Relaxed structures from a DFT study of interstitial O near the interface of amorphous HfO2 on amorphous In3GaZn2O8

They can include metastable forms and reference structures, such as a clean host or a free molecule. Learned potentials proposed many of the starting structures, and made any amorphous part.

A periodic cell (Ga10Hf40In30O161Zn20, charge +2), relaxed in r2SCAN:
261
Lattice="11 0 0 0 11 0 0 0 26.6804" pbc="T T T"
O 4.413 5.681 0.335
In 1.762 9.214 0.299
O 5.113 10.949 0.507
Ga 0.848 4.042 0.749
O 3.529 8.216 0.716
O 10.521 5.348 0.917
In 9.629 1.793 0.951
Zn 5.091 1.819 1.091
O 0.447 7.729 1.126
O 7.035 5.243 1.412
Zn 6.931 7.34 1.425
O 7.442 9.634 1.472
O 8.88 7.303 1.555
In 9.643 9.348 1.807
O 0.585 2.574 1.908
O 0.734 10.153 1.934
O 1.963 5.003 1.992
In 4.885 9.47 1.983
In 1.87 0.915 2.062
In 3.69 6.45 2.104
Zn 7.25 0.354 2.349
In 8.903 5.229 2.343
O 3.582 2.115 2.416
Ga 0.766 6.414 2.422
O 9.263 0.364 2.482
O 6.442 2.217 2.509
Zn 5.954 4.074 2.465
O 9.153 3.161 2.76
O 5.417 7.563 2.754
O 3.152 10.361 2.963
Zn 3.046 3.751 3.316
O 2.16 7.29 3.301
O 4.619 4.975 3.473
O 5.806 10.652 3.573
O 10.532 5.877 3.674
Zn 4.285 0.832 3.822
In 1.583 9.188 3.768
O 10.297 9.043 3.904
Zn 7.773 2.397 3.964
In 10.991 3.373 3.977
O 0.718 1.251 4.239
O 7.904 5.599 4.226
In 9.981 0.087 4.526
In 5.778 6.545 4.667
In 9.26 7.337 4.695
O 1.866 3.859 4.824
O 8.035 0.646 4.937
O 7.295 8.052 4.904
In 6.66 9.899 5.363
O 3.525 1.345 5.461
O 9.79 3.627 5.644
O 7.051 3.06 5.654
O 3.869 6.866 5.746
Ga 8.082 4.621 5.84
O 1.887 9.162 5.831
In 1.56 1.293 6.213
In 2.609 5.226 6.225
O 6.312 5.449 6.349
O 4.761 9.685 6.383
O 10.725 0.062 6.522
O 9.896 7.969 6.562
Ga 3.409 8.411 6.621
Zn 5.488 3.556 6.848
Ga 4.262 0.408 6.875
In 7.639 1.418 6.939
Zn 0.329 9.185 6.986
O 7.498 10.348 7.225
O 5.579 1.547 7.418
O 8.808 5.346 7.415
O 3.803 4.162 7.499
O 0.997 5.544 7.451
In 10.54 3.995 7.674
O 2.725 0.36 7.861
O 0.845 2.308 7.929
Ga 9.123 7.087 7.933
O 9.062 2.312 8.096
Zn 6.441 6.023 8.146
O 2.962 8.077 8.43
In 10.323 0.578 8.559
O 6.35 4.04 8.786
O 7.524 7.575 8.753
O 0.526 9.746 8.884
Zn 1.388 6.677 8.982
In 7.04 9.704 9.119
O 10.38 7.02 9.286
Zn 5.414 1.309 9.419
Zn 2.107 2.041 9.375
In 4.342 4.442 9.534
In 2.645 9.936 9.469
O 4.944 10.379 9.615
O 7.276 1.136 9.748
O 9.078 10.024 9.745
In 8.001 3.309 9.776
O 10.003 4.245 9.803
O 5.314 6.395 9.752
O 3.992 2.443 9.907
O 2.666 5.622 10.193
Ga 10.507 8.777 10.265
O 10.422 1.228 10.508
O 2.289 0.516 10.744
In 3.717 7.363 10.656
O 1.301 7.901 10.746
Ga 9.752 5.904 10.784
In 6.959 7.069 11.029
O 1.637 3 11.186
O 7.957 5.256 11.188
O 6.651 9.124 11.194
In 8.555 0.538 11.284
O 9.124 7.649 11.335
In 10.591 3.055 11.612
O 3.494 9.164 11.581
Ga 5.122 10.129 11.586
Zn 0.722 0.357 11.803
O 8.473 2.676 11.797
In 3.544 1.948 11.942
O 4.038 4.079 12.139
In 2.034 4.834 12.079
O 10.781 9.666 12.063
O 5.432 0.923 12.244
O 10.85 5.251 12.168
O 5.216 6.843 12.465
In 1.308 8.318 12.792
Zn 8.051 4.224 12.916
O 10.772 1.474 13.129
In 9.079 8.748 13.111
Ga 4.961 5.187 13.233
O 8.139 10.728 13.151
O 2.167 6.449 13.477
O 2.636 0.971 13.579
O 5.204 9.88 13.644
O 1.182 3.855 13.928
O 6.418 4.282 13.858
O 10.629 7.534 13.938
Zn 5.771 8.036 13.978
O 7.63 7.652 14.06
Hf 6.319 0.5 14.179
Hf 0.039 5.615 14.349
Zn 3.375 10.315 14.334
O 9.314 4.467 14.381
Zn 9.681 0.626 14.598
Hf 1.156 1.97 14.606
O 2.184 8.779 14.678
O 4.292 5.376 14.995
O 5.22 2.07 15.088
O 0.373 10.899 15.333
Hf 3.006 6.969 15.395
O 7.98 0.682 15.454
Zn 8.236 6.831 15.648
O 10.439 2.351 15.7
O 4.747 8.051 15.661
Hf 5.761 4.004 15.782
O 1.431 5.779 15.986
O 5.707 10.852 16.074
O 2.406 2.389 16.169
Hf 9.365 3.796 16.335
O 9.912 5.944 16.25
O 3.058 10.736 16.287
O 7.48 3.036 16.522
O 6.88 5.573 16.466
Hf 1.281 9.739 16.638
Hf 4.218 1.314 16.76
O 7.415 8.245 16.97
Hf 5.572 9.16 17.132
O 4.465 3.568 17.316
O 2.303 7.848 17.273
O 10.677 8.384 17.339
Hf 7.724 1.091 17.377
O 0.003 4.206 17.668
Hf 0.514 6.504 17.687
Hf 2.032 3.421 17.819
O 9.384 10.772 17.759
O 5.824 1.4 18.188
O 9.205 2.291 18.273
Hf 6.626 6.273 18.291
O 8.738 6.597 18.342
O 5.07 7.497 18.346
Hf 8.862 8.867 18.304
O 1.198 10.72 18.446
O 7.07 10.183 18.517
O 3.281 1.957 18.637
O 4.333 10.022 18.591
O 2.155 5.201 18.756
O 0.869 2.224 19.076
Hf 10.465 0.708 19.186
O 6.037 4.769 19.253
Hf 5.151 3.008 19.412
Hf 3.536 8.25 19.498
Hf 10.262 3.726 19.584
O 10.759 5.87 19.626
O 8.068 7.167 19.566
O 1.531 7.747 19.867
Hf 2.457 0.678 20.04
O 10.101 8.601 20.123
Hf 5.86 10.771 20.091
O 9.112 9.699 20.308
O 6.792 2.388 20.403
O 8.675 4.567 20.497
O 4.455 1.108 20.675
O 9.827 2 20.739
Hf 1.627 5.781 20.702
O 3.693 6.597 20.688
O 2.723 9.779 20.844
O 0.509 0.093 20.911
O 5.081 9.036 20.884
O 4.257 3.716 21.122
O 0.551 3.964 21.142
Hf 9.382 6.36 21.221
Hf 0.797 9.043 21.376
O 7.099 10.755 21.603
O 2.249 1.838 21.712
Hf 7.557 3.43 21.874
O 0.206 6.895 22.018
O 8.03 7.597 22.026
Hf 0.291 2.069 22.188
O 6.487 5.14 22.339
Hf 4.469 5.478 22.261
Hf 4.155 2.14 22.643
O 2.36 5.598 22.579
Hf 8.24 9.541 22.582
Hf 4.002 9.124 22.657
O 10.282 9.353 22.819
O 2.078 8.504 22.895
O 8.955 5.333 22.982
O 4.229 0.038 23.108
O 6.234 2.34 23.147
O 8.958 2.599 23.212
O 4.941 7.347 23.276
O 4.112 4.01 23.634
O 0.627 0.618 23.738
O 0.478 3.207 23.847
Hf 7.295 6.572 23.78
Hf 1.405 6.796 23.887
O 7.38 8.626 24.218
O 8.668 10.906 24.192
Hf 7.553 1.666 24.606
O 3.229 1.816 24.553
Hf 9.746 4.186 24.552
Hf 10.512 10.19 24.732
O 6.166 0.17 24.901
O 3.861 9.171 24.855
O 5.823 5.748 24.985
O 0.006 5.828 24.957
O 2.891 6.24 25.066
Hf 4.165 0.109 25.273
Hf 1.206 1.839 25.309
O 0.621 8.443 25.254
O 8.049 3.473 25.422
O 8.493 6.184 25.407
Hf 3.883 4.259 25.607
Hf 4.562 7.333 25.615
Hf 7.314 9.878 26.074
O 10.88 0.507 26.222
O 10.602 3.077 26.194
O 9.315 9.113 26.218
O 5.313 3.078 26.344
O 2.186 3.467 26.293
Zn 6.771 4.606 26.302
Hf 10.067 7.067 26.366
O 2.422 0.265 26.51
O 6.136 8.225 26.524
O 7.982 0.93 26.574

A periodic cell (Ga10Hf40In30O161Zn20), relaxed in r2SCAN:
261
Lattice="11 0 0 0 11 0 0 0 26.6804" pbc="T T T"
In 1.752 9.221 0.246
O 4.436 5.74 0.315
O 5.006 0.031 0.529
Ga 0.851 4.068 0.743
O 3.544 8.268 0.696
In 9.621 1.828 0.923
O 10.528 5.381 0.952
Zn 5.021 1.883 1.085
O 0.461 7.749 1.102
O 7.044 5.317 1.401
Zn 6.932 7.41 1.376
O 7.395 9.644 1.393
O 8.885 7.354 1.576
In 9.613 9.394 1.771
O 0.585 2.595 1.913
O 0.703 10.189 1.887
In 1.877 0.936 1.982
O 1.975 5.045 1.965
In 4.866 9.524 1.969
In 3.683 6.509 2.074
Zn 7.198 0.418 2.172
O 3.554 2.155 2.439
Zn 5.92 4.124 2.357
In 8.893 5.263 2.353
Ga 0.752 6.434 2.407
O 9.212 0.398 2.455
O 6.438 2.275 2.462
O 5.416 7.615 2.724
O 9.142 3.192 2.773
O 3.121 10.403 2.947
Zn 3.034 3.813 3.299
O 2.142 7.335 3.277
O 4.624 5.02 3.431
O 5.794 10.727 3.526
O 10.52 5.931 3.679
In 1.526 9.232 3.698
Zn 4.235 0.854 3.839
Zn 7.715 2.423 3.945
O 10.255 9.091 3.882
In 10.984 3.377 3.989
O 7.896 5.634 4.246
O 0.674 1.273 4.265
In 9.928 0.126 4.501
In 5.769 6.573 4.641
In 9.234 7.382 4.672
O 1.848 3.96 4.786
O 7.997 0.696 4.944
O 7.271 8.101 4.881
In 6.629 9.953 5.316
O 3.478 1.349 5.49
O 7.03 3.102 5.665
O 9.784 3.661 5.654
O 3.83 6.915 5.673
O 1.829 9.299 5.757
Ga 8.076 4.65 5.855
In 1.517 1.156 6.231
In 2.581 5.281 6.223
O 4.729 9.721 6.328
O 6.296 5.512 6.36
O 10.635 0.043 6.518
Ga 3.341 8.472 6.52
O 9.88 7.939 6.564
Ga 4.242 0.423 6.903
In 7.612 1.445 6.944
Zn 5.476 3.604 6.867
Zn 0.301 9.177 6.98
O 7.44 10.372 7.211
O 5.549 1.587 7.422
O 3.8 4.247 7.503
O 8.79 5.318 7.457
O 0.99 5.541 7.492
In 10.55 3.985 7.679
O 2.714 0.31 7.901
O 0.826 2.26 7.926
Ga 9.111 7.058 7.944
O 9.043 2.332 8.101
Zn 6.332 6.067 8.17
O 2.812 8.099 8.256
In 10.284 0.583 8.563
O 6.305 4.091 8.814
O 7.498 7.569 8.752
O 0.468 9.768 8.865
Zn 1.439 6.733 8.99
In 7 9.704 9.103
Zn 2.111 1.934 9.348
O 10.354 7.03 9.313
Zn 5.394 1.326 9.428
In 2.615 9.799 9.515
In 4.277 4.471 9.556
O 4.952 10.392 9.603
O 7.258 1.196 9.745
In 7.98 3.355 9.776
O 10.012 4.248 9.814
O 5.243 6.437 9.838
O 9.026 10.03 9.751
O 3.957 2.451 9.894
O 2.62 5.653 10.255
Ga 10.476 8.804 10.264
O 10.401 1.209 10.521
O 2.281 0.458 10.742
O 1.278 8.014 10.708
Ga 9.764 5.909 10.806
In 6.985 7.077 10.976
In 3.744 7.185 11.143
O 1.63 2.968 11.208
O 7.971 5.259 11.2
O 6.645 9.121 11.193
In 8.513 0.557 11.284
O 9.11 7.656 11.386
In 10.577 3.043 11.59
O 3.508 9.154 11.56
Ga 5.119 10.126 11.574
Zn 0.726 0.383 11.841
O 8.466 2.695 11.795
In 3.524 1.93 11.934
O 4.042 4.092 12.11
In 2.003 4.792 12.136
O 10.757 9.696 12.088
O 5.404 0.91 12.244
O 10.838 5.248 12.205
O 5.422 6.793 12.576
In 1.303 8.345 12.777
Zn 8.046 4.21 12.947
O 10.768 1.518 13.147
In 9.1 8.791 13.149
O 8.1 10.747 13.133
O 2.576 6.604 13.18
Ga 4.971 5.13 13.276
O 2.585 0.996 13.578
O 5.164 9.847 13.626
O 6.39 4.144 13.846
O 10.682 7.506 13.897
O 1.185 3.93 13.985
Zn 5.857 8.061 14.046
Hf 6.299 0.451 14.201
Zn 3.346 10.348 14.341
Hf 10.948 5.602 14.417
O 7.723 7.929 14.375
O 9.203 4.569 14.472
Zn 9.669 0.719 14.648
O 2.193 8.781 14.646
Hf 1.126 2.005 14.674
O 4.271 5.324 15.002
O 5.198 1.988 15.113
Hf 3.091 7.032 15.359
O 0.378 10.956 15.351
O 7.955 0.673 15.451
O 10.379 2.444 15.683
O 4.851 8 15.718
Hf 5.749 3.934 15.79
Zn 8.316 6.898 15.832
O 1.447 5.944 15.876
O 5.702 10.732 16.067
O 2.427 2.377 16.186
O 9.966 5.983 16.325
O 3.002 10.725 16.286
O 6.807 5.574 16.401
O 7.46 3.019 16.543
Hf 9.322 3.894 16.476
Hf 1.236 9.768 16.696
Hf 4.232 1.213 16.798
Hf 5.735 9.074 17.23
O 2.4 7.885 17.259
Hf 7.761 1.073 17.384
O 4.518 3.503 17.357
O 7.583 8.02 17.378
O 10.729 8.356 17.448
O 0.139 4.155 17.606
O 9.461 10.774 17.648
Hf 0.677 6.524 17.739
Hf 2.035 3.356 17.876
O 5.848 1.349 18.185
O 9.206 2.28 18.285
Hf 6.677 6.096 18.29
O 8.603 4.932 18.444
O 5.159 7.415 18.39
O 4.427 9.967 18.518
O 7.114 10.181 18.492
O 1.153 10.683 18.492
O 3.293 1.854 18.629
Hf 9.027 9.018 18.555
O 2.286 5.165 18.72
O 8.565 6.298 19.057
O 0.889 2.218 19.165
Hf 10.345 0.681 19.305
Hf 5.125 2.948 19.419
O 5.958 4.732 19.411
Hf 3.576 8.203 19.444
Hf 10.239 3.73 19.563
O 10.872 5.751 19.584
O 1.575 7.634 19.734
Hf 2.41 0.65 20.065
Hf 5.907 10.813 20.1
O 10.008 8.182 20.17
O 9.064 10.388 20.182
O 6.782 2.24 20.377
O 4.438 1.07 20.673
Hf 1.696 5.706 20.696
O 3.735 6.587 20.7
O 2.682 9.713 20.73
O 9.819 2.057 20.795
O 5.056 9.054 20.833
O 8.861 4.482 20.856
O 0.546 0.101 20.968
O 0.645 3.944 21.134
O 4.26 3.675 21.152
Hf 9.457 6.4 21.162
Hf 0.696 8.954 21.219
O 2.278 1.833 21.74
Hf 7.515 3.349 21.833
O 7.923 7.598 21.816
O 6.891 10.701 21.778
O 0.29 6.824 21.992
Hf 0.329 2.116 22.157
Hf 4.518 5.468 22.26
O 6.535 5.098 22.357
Hf 8.299 9.533 22.376
O 2.423 5.591 22.595
Hf 3.964 9.127 22.583
Hf 4.143 2.124 22.658
O 2.041 8.499 22.787
O 10.321 9.33 22.77
O 4.171 0.027 23.106
O 9.042 5.589 23.119
O 6.216 2.299 23.17
O 8.9 2.678 23.236
O 4.941 7.384 23.256
O 4.141 4.002 23.648
O 0.645 0.647 23.733
Hf 7.34 6.604 23.733
O 0.445 3.234 23.849
Hf 1.414 6.817 23.846
O 7.563 8.621 24.117
O 8.678 10.932 24.121
Hf 9.719 4.237 24.544
Hf 7.552 1.671 24.604
O 3.238 1.824 24.579
Hf 10.52 10.216 24.653
O 3.789 9.167 24.831
O 6.155 0.144 24.913
O 5.834 5.778 24.932
O 0.032 5.856 24.985
O 2.892 6.25 25.059
O 0.637 8.471 25.209
Hf 4.144 0.094 25.261
Hf 1.185 1.871 25.295
O 8.069 3.457 25.474
O 8.458 6.179 25.508
Hf 3.887 4.295 25.603
Hf 4.56 7.354 25.559
Hf 7.376 9.848 25.959
O 10.84 0.552 26.179
O 10.612 3.131 26.206
O 9.359 9.137 26.202
O 2.199 3.48 26.3
Zn 6.828 4.705 26.262
O 5.326 3.168 26.393
Hf 10.074 7.08 26.354
O 6.174 8.24 26.396
O 2.378 0.279 26.493
O 7.974 0.912 26.57

A periodic cell (Ga10Hf40In30O161Zn20, charge +2), relaxed in r2SCAN:
261
Lattice="11 0 0 0 11 0 0 0 26.6804" pbc="T T T"
O 4.41 5.666 0.318
In 1.768 9.205 0.295
O 5.107 10.94 0.504
O 3.536 8.206 0.704
Ga 0.855 4.031 0.754
O 10.521 5.332 0.899
In 9.63 1.777 0.955
Zn 5.082 1.811 1.086
O 0.456 7.713 1.114
O 7.036 5.238 1.41
Zn 6.936 7.337 1.424
O 8.888 7.291 1.54
O 7.451 9.618 1.461
In 9.647 9.336 1.802
O 0.589 2.566 1.916
O 0.739 10.138 1.933
O 1.966 4.995 1.993
In 4.882 9.461 1.978
In 1.866 0.905 2.083
In 3.696 6.439 2.09
Zn 7.249 0.342 2.329
In 8.908 5.221 2.335
O 3.582 2.105 2.419
Ga 0.774 6.41 2.42
O 9.264 0.351 2.484
O 6.444 2.207 2.499
Zn 5.959 4.064 2.462
O 5.418 7.555 2.748
O 9.154 3.153 2.758
O 3.154 10.352 2.967
Zn 3.05 3.744 3.319
O 2.17 7.284 3.294
O 4.622 4.968 3.466
O 5.812 10.642 3.566
O 10.537 5.871 3.666
Zn 4.292 0.822 3.824
In 1.587 9.176 3.773
O 10.299 9.031 3.9
Zn 7.772 2.383 3.957
In 10.992 3.366 3.978
O 0.721 1.239 4.24
O 7.911 5.596 4.221
In 9.982 0.075 4.529
In 5.777 6.542 4.662
In 9.261 7.33 4.695
O 1.867 3.853 4.826
O 8.038 0.64 4.939
O 7.295 8.048 4.903
In 6.662 9.896 5.363
O 3.529 1.337 5.462
O 7.054 3.056 5.646
O 9.795 3.627 5.646
O 3.87 6.864 5.749
Ga 8.086 4.616 5.833
O 1.887 9.154 5.835
In 1.564 1.29 6.217
In 2.604 5.227 6.225
O 6.314 5.443 6.341
O 4.763 9.682 6.386
O 10.727 0.061 6.525
O 9.899 7.968 6.56
Ga 3.411 8.408 6.628
Zn 5.491 3.554 6.84
Ga 4.266 0.406 6.882
In 7.641 1.42 6.939
Zn 0.331 9.184 6.995
O 7.498 10.35 7.226
O 5.581 1.55 7.421
O 8.808 5.346 7.41
O 3.803 4.157 7.489
O 0.999 5.543 7.46
In 10.54 3.995 7.679
O 2.727 0.359 7.863
O 0.847 2.308 7.931
Ga 9.122 7.088 7.931
O 9.063 2.315 8.097
Zn 6.448 6.02 8.137
O 2.959 8.078 8.435
In 10.322 0.58 8.563
O 7.523 7.577 8.749
O 6.353 4.04 8.782
O 0.525 9.748 8.892
Zn 1.384 6.676 8.994
In 7.039 9.709 9.121
O 10.371 7.021 9.289
Zn 5.417 1.327 9.427
Zn 2.104 2.049 9.384
In 4.342 4.447 9.519
In 2.646 9.941 9.474
O 4.949 10.397 9.609
O 5.314 6.394 9.739
O 7.279 1.152 9.757
In 8.003 3.314 9.784
O 10.004 4.248 9.81
O 9.075 10.029 9.75
O 3.989 2.456 9.918
O 2.671 5.618 10.202
Ga 10.501 8.777 10.272
O 10.416 1.238 10.509
O 2.284 0.525 10.75
In 3.722 7.357 10.657
Ga 9.753 5.908 10.792
O 1.278 7.886 10.756
In 6.958 7.069 11.016
O 1.637 3.009 11.193
O 7.956 5.258 11.191
O 6.641 9.123 11.189
In 8.554 0.546 11.293
O 9.117 7.652 11.343
O 3.482 9.17 11.544
In 10.592 3.061 11.623
Ga 5.113 10.14 11.578
Zn 0.715 0.358 11.804
O 8.472 2.688 11.815
In 3.535 1.957 11.955
In 2.037 4.838 12.094
O 10.772 9.669 12.068
O 5.429 0.944 12.238
O 4.035 4.078 12.186
O 10.851 5.26 12.178
O 5.213 6.841 12.453
In 1.3 8.322 12.796
Zn 8.048 4.237 12.928
O 10.768 1.475 13.126
In 9.07 8.75 13.122
O 8.131 10.737 13.159
Ga 4.962 5.199 13.261
O 2.181 6.46 13.479
O 2.634 0.982 13.6
O 5.179 9.888 13.598
O 1.157 3.855 13.941
O 6.442 4.351 13.912
Zn 5.775 8.057 13.94
O 10.621 7.538 13.955
O 7.627 7.656 14.084
Hf 6.286 0.514 14.179
O 9.301 4.522 14.406
Hf 0.038 5.625 14.361
Zn 3.37 10.319 14.367
Zn 9.636 0.631 14.592
Hf 1.135 1.961 14.621
O 2.169 8.794 14.677
O 4.31 5.409 15.028
O 5.239 2.108 15.11
O 0.328 10.901 15.328
Hf 3.009 6.999 15.395
O 7.927 0.651 15.474
O 4.749 8.085 15.618
O 10.384 2.34 15.67
Zn 8.239 6.816 15.667
Hf 5.777 4.046 15.831
O 1.425 5.821 15.973
O 5.588 10.815 16.009
O 2.393 2.432 16.171
Hf 9.368 3.809 16.344
O 9.89 5.946 16.342
O 2.967 10.785 16.299
O 7.494 3.045 16.517
O 6.947 5.557 16.621
Hf 4.196 1.324 16.746
Hf 1.224 9.764 16.66
O 7.463 8.167 17.001
Hf 5.605 9.139 17.105
O 4.464 3.605 17.345
O 2.283 7.893 17.273
Hf 7.735 1.132 17.386
O 10.616 8.358 17.384
O 0.04 4.151 17.643
Hf 0.528 6.536 17.682
O 9.399 10.807 17.744
Hf 2.039 3.423 17.843
O 5.812 1.431 18.146
O 4.959 7.449 18.228
O 9.215 2.298 18.293
Hf 6.584 6.335 18.41
Hf 8.79 8.965 18.36
O 7.059 10.276 18.428
O 4.368 9.995 18.542
O 1.176 10.733 18.472
O 3.285 1.948 18.631
O 2.143 5.218 18.757
O 0.883 2.223 19.141
Hf 10.438 0.675 19.245
O 8.451 6.921 19.306
Hf 5.155 3.017 19.412
O 5.969 4.83 19.367
Hf 3.495 8.252 19.434
O 10.684 5.864 19.538
Hf 10.276 3.698 19.562
O 7.366 7.902 19.617
O 1.48 7.753 19.833
O 10.124 8.901 20.044
Hf 2.439 0.712 20.057
Hf 5.839 10.762 20.064
O 9.14 9.982 20.337
O 6.792 2.368 20.391
O 8.658 4.502 20.459
O 4.452 1.096 20.666
Hf 1.612 5.804 20.685
O 3.664 6.617 20.656
O 9.816 2.011 20.768
O 5.045 9.027 20.832
O 2.707 9.786 20.802
O 0.537 0.134 20.967
O 4.235 3.693 21.115
O 0.502 4.025 21.158
Hf 9.409 6.253 21.23
Hf 0.799 9.067 21.366
O 7.031 10.691 21.615
O 2.255 1.879 21.731
Hf 7.584 3.393 21.876
O 0.2 6.906 21.974
O 8.153 7.554 22.043
Hf 0.292 2.078 22.204
Hf 4.476 5.467 22.207
O 6.496 5.116 22.327
Hf 4.161 2.138 22.646
O 2.365 5.603 22.551
Hf 4.009 9.11 22.625
Hf 8.241 9.523 22.578
O 10.295 9.358 22.815
O 2.088 8.496 22.873
O 8.947 5.227 22.964
O 4.208 0.028 23.098
O 6.245 2.326 23.145
O 8.971 2.551 23.243
O 4.944 7.325 23.24
O 4.125 4.021 23.615
O 0.63 0.62 23.747
Hf 7.308 6.539 23.761
O 0.492 3.207 23.865
Hf 1.42 6.792 23.874
O 7.365 8.596 24.193
O 8.659 10.873 24.193
Hf 7.555 1.651 24.617
O 3.25 1.825 24.562
Hf 9.752 4.164 24.575
Hf 10.517 10.18 24.727
O 3.877 9.151 24.834
O 6.166 0.151 24.896
O 0.015 5.821 24.933
O 5.841 5.745 24.982
O 2.895 6.232 25.051
O 0.632 8.435 25.244
Hf 4.167 0.09 25.261
Hf 1.215 1.823 25.322
O 8.052 3.452 25.444
O 8.517 6.157 25.374
Hf 3.883 4.242 25.59
Hf 4.573 7.32 25.598
Hf 7.32 9.856 26.059
O 10.881 0.488 26.228
O 10.61 3.052 26.203
O 9.318 9.09 26.202
O 5.316 3.069 26.338
O 2.19 3.46 26.295
Zn 6.765 4.591 26.303
Hf 10.079 7.056 26.352
O 2.424 0.249 26.495
O 6.139 8.213 26.519
O 7.985 0.905 26.577
